Relaxed structures from a DFT study of these cases:
- aniline adsorbed on bare amorphous Al2O3
- the reaction aniline → NHPh* + H* (by N-H scission) on bare amorphous Al2O3

They can include metastable forms and reference structures, such as a clean host or a free molecule. Learned potentials proposed many of the starting structures, and made any amorphous part.

A slab (Al36C6H13NO57), relaxed in r2SCAN+rVV10 with the first 52 atoms held:
113
Lattice="10.3634 0 0 -0.0736 10.699 0 0 0 30" pbc="T T F"
H 0.559 4.656 6
H 9.607 0.713 6.198
H 5.632 10.403 6.731
O 0.467 5.129 6.828
O 9.748 10.666 6.761
H 9.216 6.821 7.071
O 5.081 10.394 7.52
H 5.85 3.325 7.611
H 1.074 0.032 7.696
O 8.667 6.339 7.703
O 9.895 2.857 7.856
O 7.309 9.059 7.923
O 7.394 1.112 8.008
O 5.21 2.731 8.013
O 2.407 3.369 8.13
Al 9.449 4.684 8.081
Al 1.776 5.05 8.104
O 2.843 6.349 8.106
Al 8.641 10.293 8.097
O 1.708 0.529 8.281
Al 1.059 2.227 8.485
Al 5.694 1.061 8.626
O 7.882 4.029 8.639
O 9.609 8.793 8.656
Al 8.473 2.212 8.85
Al 5.698 9.097 8.78
Al 8.071 7.672 8.858
O 3.776 9.044 9.201
Al 3.864 3.176 9.336
O 0.419 4.942 9.326
O 9.387 0.712 9.424
Al 3.141 7.388 9.432
O 4.031 1.361 9.509
O 6.329 7.542 9.528
Al 2.936 10.63 9.5
O 5.972 10.427 9.972
Al 6.879 4.149 10.114
O 0.801 2.328 10.245
O 5.134 4.168 10.174
Al 10.305 8.272 10.16
O 1.593 7.613 10.329
O 9.011 7.104 10.36
O 7.605 2.534 10.503
O 2.728 4.054 10.619
Al 0.226 0.58 10.739
O 4.096 6.629 10.674
Al 0.954 4.024 10.782
O 1.936 10.629 10.955
O 7.274 5.504 11.122
Al 5.875 6.843 11.183
O 9.971 9.604 11.252
Al 4.009 4.947 11.604
Al 5.887 10.11 11.68
Al 8.95 6.036 11.781
Al 8.093 1.831 11.995
O 10.147 4.611 12.006
Al 1.832 7.177 12.05
O 6.292 8.394 12.146
O 9.776 1.375 12.175
O 7.247 0.372 12.478
O 0.106 7.34 12.493
O 2.45 5.624 12.616
O 5.207 5.947 12.649
O 4.395 10.536 12.554
O 4.58 3.48 12.699
Al 2.523 10.359 12.677
O 2.544 8.525 12.922
Al 10.103 9.018 12.939
O 2.351 1.493 13.205
O 7.582 2.804 13.411
Al 0.603 1.385 13.507
O 8.529 5.827 13.505
O 0.772 10.329 13.543
Al 3.503 2.626 13.818
Al 6.911 8.341 13.822
O 8.545 9.065 13.78
Al 5.926 3.274 13.851
Al 9.891 4.643 13.894
Al 7.787 10.631 14.142
O -0.002 2.873 14.201
Al 4.844 0.035 14.333
Al 2.385 5.379 14.383
Al 5.12 6.064 14.372
O 4.999 1.804 14.52
O 6.273 9.857 14.595
Al 2.672 8.371 14.742
O 0.711 5.561 14.84
Al 8.721 2.63 14.867
O 2.955 3.855 14.852
O 6.08 4.654 14.932
O 3.516 6.71 14.869
O 6.447 7.085 14.862
O 3.43 9.907 14.984
Al 7.733 5.746 15.147
O 8.635 0.977 15.21
O 8.693 4.231 15.435
O 1.112 8.168 15.43
Al 0.071 6.893 15.862
O 8.764 6.788 16.128
H 2.347 4.216 17.52
H 4.808 4.23 17.603
C 2.876 5.141 17.715
N 0.744 6.344 17.694
C 4.267 5.155 17.754
H 0.344 5.423 17.859
C 2.181 6.332 17.859
C 4.951 6.348 17.941
H 6.035 6.365 17.954
C 2.854 7.535 18.047
C 4.241 7.536 18.09
H 2.297 8.462 18.117
H 4.769 8.473 18.215
H 0.299 6.979 18.352

A slab (Al36C6H13NO57), relaxed in r2SCAN+rVV10 with the first 52 atoms held:
113
Lattice="10.3634 0 0 -0.0736 10.699 0 0 0 30" pbc="T T F"
H 0.559 4.656 6
H 9.607 0.713 6.198
H 5.632 10.403 6.731
O 0.467 5.129 6.828
O 9.748 10.666 6.761
H 9.216 6.821 7.071
O 5.081 10.394 7.52
H 5.85 3.325 7.611
H 1.074 0.032 7.696
O 8.667 6.339 7.703
O 9.895 2.857 7.856
O 7.309 9.059 7.923
O 7.394 1.112 8.008
O 5.21 2.731 8.013
O 2.407 3.369 8.13
Al 9.449 4.684 8.081
Al 1.776 5.05 8.104
O 2.843 6.349 8.106
Al 8.641 10.293 8.097
O 1.708 0.529 8.281
Al 1.059 2.227 8.485
Al 5.694 1.061 8.626
O 7.882 4.029 8.639
O 9.609 8.793 8.656
Al 8.473 2.212 8.85
Al 5.698 9.097 8.78
Al 8.071 7.672 8.858
O 3.776 9.044 9.201
Al 3.864 3.176 9.336
O 0.419 4.942 9.326
O 9.387 0.712 9.424
Al 3.141 7.388 9.432
O 4.031 1.361 9.509
O 6.329 7.542 9.528
Al 2.936 10.63 9.5
O 5.972 10.427 9.972
Al 6.879 4.149 10.114
O 0.801 2.328 10.245
O 5.134 4.168 10.174
Al 10.305 8.272 10.16
O 1.593 7.613 10.329
O 9.011 7.104 10.36
O 7.605 2.534 10.503
O 2.728 4.054 10.619
Al 0.226 0.58 10.739
O 4.096 6.629 10.674
Al 0.954 4.024 10.782
O 1.936 10.629 10.955
O 7.274 5.504 11.122
Al 5.875 6.843 11.183
O 9.971 9.604 11.252
Al 4.009 4.947 11.604
Al 5.884 10.109 11.68
Al 8.944 6.038 11.776
Al 8.095 1.835 12.001
O 10.14 4.616 11.998
Al 1.833 7.178 12.053
O 6.288 8.394 12.148
O 9.777 1.364 12.178
O 7.246 0.371 12.468
O 0.111 7.346 12.495
O 2.461 5.625 12.611
O 5.207 5.95 12.648
O 4.392 10.53 12.557
O 4.573 3.484 12.715
Al 2.52 10.348 12.692
Al 10.087 9.018 12.925
O 2.541 8.508 12.956
O 2.344 1.479 13.232
O 7.584 2.785 13.431
Al 0.589 1.369 13.524
O 8.517 5.854 13.491
O 0.769 10.305 13.558
Al 3.498 2.623 13.833
Al 6.91 8.34 13.824
O 8.54 9.061 13.771
Al 5.929 3.269 13.865
Al 9.874 4.65 13.883
Al 7.792 10.632 14.126
O 0.01 2.881 14.188
Al 4.846 0.033 14.336
Al 2.387 5.373 14.368
Al 5.128 6.056 14.369
O 4.996 1.801 14.527
O 6.28 9.864 14.593
O 0.713 5.575 14.798
Al 2.682 8.36 14.78
Al 8.753 2.628 14.897
O 2.951 3.856 14.873
O 6.082 4.656 14.937
O 3.527 6.681 14.912
O 6.441 7.091 14.871
O 3.435 9.903 14.987
Al 7.742 5.766 15.144
O 8.697 0.957 15.173
O 8.698 4.252 15.386
O 1.203 8.11 15.61
Al 0.101 6.844 15.91
O 8.784 6.805 16.112
H 1.816 3.706 16.924
H 0.764 1.491 17.202
C 0.868 3.618 17.447
C 0.261 2.374 17.58
H 1.784 6.018 17.65
N 0.768 6.056 17.665
C 0.208 4.742 17.919
C 9.375 2.26 18.181
H 8.904 1.288 18.264
H 0.506 6.702 18.404
C 9.329 4.644 18.532
C 8.736 3.396 18.666
H 8.814 5.54 18.854
H 7.762 3.316 19.132

A slab (Al36C6H13NO57), relaxed in r2SCAN+rVV10 with the first 52 atoms held:
113
Lattice="10.3634 0 0 -0.0736 10.699 0 0 0 30" pbc="T T F"
H 0.559 4.656 6
H 9.607 0.713 6.198
H 5.632 10.403 6.731
O 0.467 5.129 6.828
O 9.748 10.666 6.761
H 9.216 6.821 7.071
O 5.081 10.394 7.52
H 5.85 3.325 7.611
H 1.074 0.032 7.696
O 8.667 6.339 7.703
O 9.895 2.857 7.856
O 7.309 9.059 7.923
O 7.394 1.112 8.008
O 5.21 2.731 8.013
O 2.407 3.369 8.13
Al 9.449 4.684 8.081
Al 1.776 5.05 8.104
O 2.843 6.349 8.106
Al 8.641 10.293 8.097
O 1.708 0.529 8.281
Al 1.059 2.227 8.485
Al 5.694 1.061 8.626
O 7.882 4.029 8.639
O 9.609 8.793 8.656
Al 8.473 2.212 8.85
Al 5.698 9.097 8.78
Al 8.071 7.672 8.858
O 3.776 9.044 9.201
Al 3.864 3.176 9.336
O 0.419 4.942 9.326
O 9.387 0.712 9.424
Al 3.141 7.388 9.432
O 4.031 1.361 9.509
O 6.329 7.542 9.528
Al 2.936 10.63 9.5
O 5.972 10.427 9.972
Al 6.879 4.149 10.114
O 0.801 2.328 10.245
O 5.134 4.168 10.174
Al 10.305 8.272 10.16
O 1.593 7.613 10.329
O 9.011 7.104 10.36
O 7.605 2.534 10.503
O 2.728 4.054 10.619
Al 0.226 0.58 10.739
O 4.096 6.629 10.674
Al 0.954 4.024 10.782
O 1.936 10.629 10.955
O 7.274 5.504 11.122
Al 5.875 6.843 11.183
O 9.971 9.604 11.252
Al 4.009 4.947 11.604
Al 5.865 10.123 11.678
Al 8.938 6.022 11.761
Al 8.117 1.858 12.019
O 10.113 4.606 11.984
Al 1.892 7.193 12.059
O 6.256 8.401 12.147
O 9.798 1.38 12.158
O 7.288 0.347 12.388
O 0.166 7.337 12.527
O 2.472 5.623 12.622
O 5.214 5.945 12.646
O 4.386 10.555 12.59
O 4.562 3.461 12.739
Al 2.49 10.377 12.677
Al 10.105 8.997 12.891
O 2.619 8.52 12.964
O 2.275 1.435 13.334
O 7.571 2.682 13.539
O 8.531 5.893 13.489
O 0.801 10.228 13.53
Al 0.435 1.277 13.663
O 8.556 8.98 13.738
Al 6.893 8.344 13.809
Al 3.45 2.602 13.856
Al 5.912 3.224 13.908
Al 9.859 4.604 13.868
Al 7.89 10.613 13.994
O 0.053 2.93 14.223
Al 4.867 0.03 14.364
Al 2.377 5.359 14.389
Al 5.108 6.044 14.366
O 4.959 1.792 14.577
O 6.365 9.925 14.555
O 9.168 0.868 14.722
O 0.687 5.594 14.767
Al 2.736 8.351 14.788
O 2.958 3.86 14.89
O 6.085 4.659 14.933
O 3.519 6.669 14.915
O 6.421 7.101 14.873
Al 8.845 2.578 15.061
Al 7.71 5.742 15.112
O 3.599 9.795 15.136
O 8.696 4.276 15.355
Al -0.021 6.998 15.524
O 1.195 8.151 15.559
O 8.765 6.84 16.093
H 6.402 8.944 16.967
H 6.01 0.585 17.077
H 6.94 2.863 17.124
H 7.952 8.262 17.07
C 7.078 0.727 17.204
C 7.607 2.009 17.216
N 7.338 9.041 17.325
C 8.99 2.215 17.399
C 7.839 10.299 17.372
H 9.378 3.219 17.52
C 9.808 1.094 17.624
C 9.217 10.519 17.603
H 9.87 9.664 17.735
H 0.505 1.235 17.796

A slab (Al36C6H13NO57), relaxed in r2SCAN+rVV10 with the first 52 atoms held:
113
Lattice="10.3634 0 0 -0.0736 10.699 0 0 0 30" pbc="T T F"
H 0.559 4.656 6
H 9.607 0.713 6.198
H 5.632 10.403 6.731
O 0.467 5.129 6.828
O 9.748 10.666 6.761
H 9.216 6.821 7.071
O 5.081 10.394 7.52
H 5.85 3.325 7.611
H 1.074 0.032 7.696
O 8.667 6.339 7.703
O 9.895 2.857 7.856
O 7.309 9.059 7.923
O 7.394 1.112 8.008
O 5.21 2.731 8.013
O 2.407 3.369 8.13
Al 9.449 4.684 8.081
Al 1.776 5.05 8.104
O 2.843 6.349 8.106
Al 8.641 10.293 8.097
O 1.708 0.529 8.281
Al 1.059 2.227 8.485
Al 5.694 1.061 8.626
O 7.882 4.029 8.639
O 9.609 8.793 8.656
Al 8.473 2.212 8.85
Al 5.698 9.097 8.78
Al 8.071 7.672 8.858
O 3.776 9.044 9.201
Al 3.864 3.176 9.336
O 0.419 4.942 9.326
O 9.387 0.712 9.424
Al 3.141 7.388 9.432
O 4.031 1.361 9.509
O 6.329 7.542 9.528
Al 2.936 10.63 9.5
O 5.972 10.427 9.972
Al 6.879 4.149 10.114
O 0.801 2.328 10.245
O 5.134 4.168 10.174
Al 10.305 8.272 10.16
O 1.593 7.613 10.329
O 9.011 7.104 10.36
O 7.605 2.534 10.503
O 2.728 4.054 10.619
Al 0.226 0.58 10.739
O 4.096 6.629 10.674
Al 0.954 4.024 10.782
O 1.936 10.629 10.955
O 7.274 5.504 11.122
Al 5.875 6.843 11.183
O 9.971 9.604 11.252
Al 4.009 4.947 11.604
Al 5.876 10.111 11.677
Al 8.924 6.026 11.757
Al 8.152 1.827 11.993
O 10.129 4.651 11.965
Al 1.878 7.182 12.061
O 9.815 1.313 12.235
O 6.282 8.394 12.153
O 7.262 0.363 12.418
O 0.162 7.353 12.546
O 2.47 5.613 12.627
O 5.213 5.949 12.642
O 4.394 10.522 12.579
O 4.567 3.487 12.706
Al 2.499 10.354 12.664
Al 10.095 9.02 12.895
O 2.632 8.495 12.959
O 2.324 1.428 13.228
O 7.564 2.768 13.427
O 8.528 5.877 13.492
O 0.818 10.208 13.562
Al 0.56 1.277 13.812
Al 3.477 2.588 13.767
Al 9.882 4.662 13.842
Al 6.905 8.343 13.828
O 8.555 9.017 13.755
Al 5.914 3.253 13.862
Al 7.844 10.621 14.034
O -0.002 2.967 14.109
Al 4.86 0.026 14.351
Al 2.388 5.331 14.389
Al 5.128 6.053 14.36
O 4.979 1.796 14.517
O 6.332 9.9 14.583
Al 8.774 2.652 14.847
O 2.878 3.772 14.849
O 0.706 5.596 14.791
Al 2.743 8.337 14.776
O 8.934 0.944 14.91
O 6.071 4.651 14.922
O 3.529 6.643 14.915
O 6.435 7.091 14.872
Al 7.721 5.75 15.142
O 3.503 9.863 15.09
O 8.671 4.258 15.397
Al 0.002 7.001 15.575
O 1.239 8.137 15.609
H 2.022 0.455 15.792
N 1.368 1.244 15.784
H 1.898 2.121 15.8
O 8.784 6.831 16.082
C 0.471 1.208 16.895
H 0.264 3.348 16.96
H 0.427 9.772 17.039
C 10.277 2.399 17.353
C -0.013 10.687 17.42
C 9.264 2.361 18.307
C 9.348 10.662 18.379
H 8.823 3.29 18.648
C 8.826 1.144 18.815
H 9.016 9.71 18.772
H 8.034 1.115 19.553

A slab (Al36C6H13NO57), relaxed in r2SCAN+rVV10 with the first 52 atoms held:
113
Lattice="10.3634 0 0 -0.0736 10.699 0 0 0 30" pbc="T T F"
H 0.559 4.656 6
H 9.607 0.713 6.198
H 5.632 10.403 6.731
O 0.467 5.129 6.828
O 9.748 10.666 6.761
H 9.216 6.821 7.071
O 5.081 10.394 7.52
H 5.85 3.325 7.611
H 1.074 0.032 7.696
O 8.667 6.339 7.703
O 9.895 2.857 7.856
O 7.309 9.059 7.923
O 7.394 1.112 8.008
O 5.21 2.731 8.013
O 2.407 3.369 8.13
Al 9.449 4.684 8.081
Al 1.776 5.05 8.104
O 2.843 6.349 8.106
Al 8.641 10.293 8.097
O 1.708 0.529 8.281
Al 1.059 2.227 8.485
Al 5.694 1.061 8.626
O 7.882 4.029 8.639
O 9.609 8.793 8.656
Al 8.473 2.212 8.85
Al 5.698 9.097 8.78
Al 8.071 7.672 8.858
O 3.776 9.044 9.201
Al 3.864 3.176 9.336
O 0.419 4.942 9.326
O 9.387 0.712 9.424
Al 3.141 7.388 9.432
O 4.031 1.361 9.509
O 6.329 7.542 9.528
Al 2.936 10.63 9.5
O 5.972 10.427 9.972
Al 6.879 4.149 10.114
O 0.801 2.328 10.245
O 5.134 4.168 10.174
Al 10.305 8.272 10.16
O 1.593 7.613 10.329
O 9.011 7.104 10.36
O 7.605 2.534 10.503
O 2.728 4.054 10.619
Al 0.226 0.58 10.739
O 4.096 6.629 10.674
Al 0.954 4.024 10.782
O 1.936 10.629 10.955
O 7.274 5.504 11.122
Al 5.875 6.843 11.183
O 9.971 9.604 11.252
Al 4.009 4.947 11.604
Al 5.863 10.124 11.679
Al 8.933 6.017 11.757
Al 8.113 1.853 12.017
O 10.115 4.609 11.981
Al 1.895 7.196 12.06
O 6.255 8.402 12.148
O 9.792 1.374 12.16
O 7.282 0.348 12.398
O 0.175 7.346 12.545
O 2.478 5.625 12.617
O 5.218 5.941 12.644
O 4.385 10.558 12.59
O 4.555 3.461 12.736
Al 2.488 10.38 12.685
Al 10.1 9.006 12.889
O 2.622 8.521 12.964
O 2.264 1.438 13.332
O 7.561 2.695 13.526
O 8.539 5.899 13.484
O 0.795 10.229 13.54
Al 0.424 1.279 13.671
O 8.555 8.986 13.739
Al 6.891 8.348 13.812
Al 3.445 2.598 13.853
Al 5.902 3.231 13.906
Al 9.866 4.604 13.865
Al 7.884 10.612 14.008
O 0.028 2.926 14.221
Al 4.866 0.029 14.365
Al 2.393 5.357 14.383
Al 5.121 6.044 14.366
O 4.957 1.793 14.573
O 6.36 9.922 14.564
O 9.152 0.877 14.742
O 0.705 5.592 14.746
Al 2.747 8.349 14.786
O 2.961 3.855 14.892
O 6.094 4.658 14.935
O 3.531 6.669 14.909
O 6.43 7.098 14.868
Al 8.787 2.595 15.034
Al 7.726 5.762 15.113
O 3.571 9.818 15.121
O 8.719 4.298 15.353
Al -0.012 7.002 15.467
O 1.217 8.143 15.584
O 8.787 6.866 16.073
H 5.978 1.13 16.997
H 7.311 3.215 17.136
C 7.046 1.068 17.168
C 7.807 2.253 17.163
H 9.031 8.428 17.349
H 6.979 9.634 17.333
C 7.566 10.545 17.376
C 9.176 2.167 17.51
H 0.177 9.189 17.519
H 9.757 3.079 17.607
C 8.96 10.45 17.589
C 9.78 0.942 17.707
N 9.547 9.236 17.697
H 0.477 0.883 17.923

A slab (Al36C6H13NO57), relaxed in r2SCAN+rVV10 with the first 52 atoms held:
113
Lattice="10.3634 0 0 -0.0736 10.699 0 0 0 30" pbc="T T F"
H 0.559 4.656 6
H 9.607 0.713 6.198
H 5.632 10.403 6.731
O 0.467 5.129 6.828
O 9.748 10.666 6.761
H 9.216 6.821 7.071
O 5.081 10.394 7.52
H 5.85 3.325 7.611
H 1.074 0.032 7.696
O 8.667 6.339 7.703
O 9.895 2.857 7.856
O 7.309 9.059 7.923
O 7.394 1.112 8.008
O 5.21 2.731 8.013
O 2.407 3.369 8.13
Al 9.449 4.684 8.081
Al 1.776 5.05 8.104
O 2.843 6.349 8.106
Al 8.641 10.293 8.097
O 1.708 0.529 8.281
Al 1.059 2.227 8.485
Al 5.694 1.061 8.626
O 7.882 4.029 8.639
O 9.609 8.793 8.656
Al 8.473 2.212 8.85
Al 5.698 9.097 8.78
Al 8.071 7.672 8.858
O 3.776 9.044 9.201
Al 3.864 3.176 9.336
O 0.419 4.942 9.326
O 9.387 0.712 9.424
Al 3.141 7.388 9.432
O 4.031 1.361 9.509
O 6.329 7.542 9.528
Al 2.936 10.63 9.5
O 5.972 10.427 9.972
Al 6.879 4.149 10.114
O 0.801 2.328 10.245
O 5.134 4.168 10.174
Al 10.305 8.272 10.16
O 1.593 7.613 10.329
O 9.011 7.104 10.36
O 7.605 2.534 10.503
O 2.728 4.054 10.619
Al 0.226 0.58 10.739
O 4.096 6.629 10.674
Al 0.954 4.024 10.782
O 1.936 10.629 10.955
O 7.274 5.504 11.122
Al 5.875 6.843 11.183
O 9.971 9.604 11.252
Al 4.009 4.947 11.604
Al 5.885 10.11 11.679
Al 8.949 6.035 11.779
Al 8.091 1.831 11.994
O 10.153 4.616 12.002
Al 1.831 7.172 12.053
O 6.288 8.395 12.149
O 9.774 1.374 12.177
O 7.245 0.374 12.475
O 0.103 7.336 12.491
O 4.395 10.543 12.55
O 2.459 5.622 12.627
O 5.216 5.943 12.642
O 4.558 3.492 12.717
Al 2.521 10.354 12.69
O 2.542 8.515 12.931
Al 10.099 9.012 12.933
O 2.336 1.49 13.222
O 7.572 2.807 13.41
Al 0.585 1.374 13.522
O 8.521 5.805 13.499
O 0.767 10.316 13.549
Al 3.488 2.626 13.831
Al 6.911 8.345 13.825
O 8.543 9.061 13.771
Al 5.916 3.277 13.857
Al 9.902 4.656 13.885
Al 7.795 10.629 14.133
O 0.001 2.886 14.198
Al 4.848 0.041 14.329
Al 2.389 5.388 14.396
Al 5.135 6.066 14.359
O 4.991 1.809 14.522
O 6.278 9.866 14.594
O 0.71 5.584 14.825
Al 2.687 8.366 14.755
Al 8.715 2.639 14.853
O 2.92 3.843 14.881
O 6.076 4.656 14.937
O 3.541 6.703 14.88
O 6.453 7.086 14.862
O 3.426 9.916 14.961
Al 7.744 5.751 15.149
O 8.682 0.978 15.168
O 8.7 4.229 15.457
O 1.16 8.139 15.487
Al 0.096 6.889 15.911
O 8.781 6.815 16.086
H 1.753 3.425 16.624
H 0.16 3.797 17.008
N 1.127 3.85 17.302
H 3.622 4.706 17.485
C 1.518 5.099 17.696
C 2.88 5.44 17.776
C 0.562 6.086 18.043
H 9.878 5.807 18.102
C 3.261 6.689 18.232
H 4.318 6.927 18.28
C 0.979 7.334 18.543
C 2.323 7.646 18.623
H 0.226 8.055 18.839
H 2.642 8.619 18.972
